Relaxed point defects in Bi3ScO6 (R-3)

Each is one defect in a periodic cell, named by the atoms that it adds and removes. Nearby atoms may have rearranged, and its site needn't be the most stable one. Unless it was free, the lattice is the bulk crystal's, which may come from another functional.

Bi in place of one Sc atom (Bi19O36Sc5, charge +1, atomic moments summing to 0.9 μB), relaxed in r2SCAN:
60
Lattice="5.1101 -8.8509 0 -5.1101 -8.8509 0 0 0 -10.6445" pbc="T T T"
O -1.258 -13.12 -9.986
O 1.775 -12.244 -9.991
O -0.502 -10.049 -9.99
O 3.351 -8.679 -9.264
O -4.074 -7.385 -9.305
Bi 0.841 -8.193 -9.234
Bi -2.402 -5.488 -9.236
Bi 1.561 -4.03 -9.236
O 0.725 -1.595 -9.231
Sc 0.001 -11.802 -8.882
Bi -0.857 -15.304 -8.452
Bi 3.475 -10.792 -8.445
Bi -2.604 -9.306 -8.436
O -1.009 -7.24 -8.399
O 1.676 -6.103 -8.398
O -0.647 -4.354 -8.406
O 0.431 -13.545 -7.727
O -1.744 -11.314 -7.734
O 1.293 -10.532 -7.743
Sc 0.003 -5.9 -7.09
O -0.501 -15.931 -6.423
O 3.835 -10.194 -6.412
O -3.305 -9.288 -6.405
O 0.663 -7.444 -5.798
O -1.671 -5.708 -5.803
O 1.014 -4.547 -5.814
Bi 0.84 -14.105 -5.664
Bi -2.414 -11.386 -5.664
Bi 1.569 -9.924 -5.67
Sc 0.001 -0.002 -5.322
Bi -1.563 -7.779 -4.972
Bi 2.414 -6.32 -4.977
Bi -0.836 -3.605 -4.978
O -1.01 -13.16 -4.828
O 1.674 -11.996 -4.84
O -0.662 -10.262 -4.844
O 3.306 -8.42 -4.239
O -3.834 -7.51 -4.232
O 0.504 -1.773 -4.22
Sc 0 -11.806 -3.553
O -1.288 -7.175 -2.9
O 1.747 -6.39 -2.908
O -0.431 -4.162 -2.915
O 0.651 -13.352 -2.236
O -1.671 -11.604 -2.242
O 1.012 -10.466 -2.244
Bi 2.607 -8.4 -2.208
Bi -3.474 -6.915 -2.199
Bi 0.858 -2.401 -2.193
Sc 0.002 -5.904 -1.761
O -0.719 -16.112 -1.416
Bi -1.56 -13.679 -1.407
Bi 2.408 -12.22 -1.407
Bi -0.838 -9.51 -1.41
O -3.351 -9.03 -1.382
O 4.077 -10.318 -1.34
O 0.505 -7.657 -0.653
O -1.772 -5.462 -0.651
O 1.261 -4.587 -0.656
Bi 0.001 -0.002 0.001
